Relaxed surfaces of ReTe3 (I4mm)

Miller indices refer to the conventional cell with roughly a = 10.9 Å, c = 13.8 Å. A slab's termination, or an adsorbate's site, needn't be the most stable one. Unless it was free, the lattice is the bulk crystal's, which may come from another functional.

A (001) slab (12 Re and 36 Te atoms, net moment 1.1 μB), relaxed in r2SCAN+rVV10 with the first 24 atoms held:
48
Lattice="10.9081 0 0 0 10.9081 0 0 0 30.135" pbc="T T F"
Te 3.208 3.208 12.612
Te 7.701 3.208 12.612
Te 3.208 7.701 12.612
Te 7.701 7.701 12.612
Te 5.454 5.454 13.714
Re 0 0 13.777
Te 2.716 0 13.797
Te 8.192 0 13.797
Te 0 2.716 13.797
Te 0 8.192 13.797
Te 0 0 16.421
Te 5.454 2.729 16.394
Te 2.729 5.454 16.394
Re 5.454 5.454 16.404
Te 8.179 5.454 16.394
Te 5.454 8.179 16.394
Te 3.332 0 17.721
Te 7.576 0 17.721
Te 0 3.332 17.721
Te 0 7.576 17.721
Re 4.135 4.135 18.316
Re 6.773 4.135 18.316
Re 4.135 6.773 18.316
Re 6.773 6.773 18.316
Te 0 0 7.321
Re 0 0 9.964
Te 2.72 0 9.96
Te 8.188 0 9.96
Te 0 2.72 9.96
Te 0 8.188 9.96
Te 5.454 2.159 11.262
Te 2.159 5.454 11.262
Te 8.749 5.454 11.262
Te 5.454 8.749 11.262
Re 1.322 1.322 11.871
Re 9.586 1.322 11.871
Re 1.322 9.586 11.871
Re 9.586 9.586 11.871
Te 2.252 2.252 19.016
Te 8.656 2.252 19.016
Te 2.252 8.656 19.016
Te 8.656 8.656 19.016
Re 5.454 5.454 20.226
Te 5.454 2.751 20.258
Te 2.751 5.454 20.258
Te 8.157 5.454 20.258
Te 5.454 8.157 20.258
Te 5.454 5.454 22.906
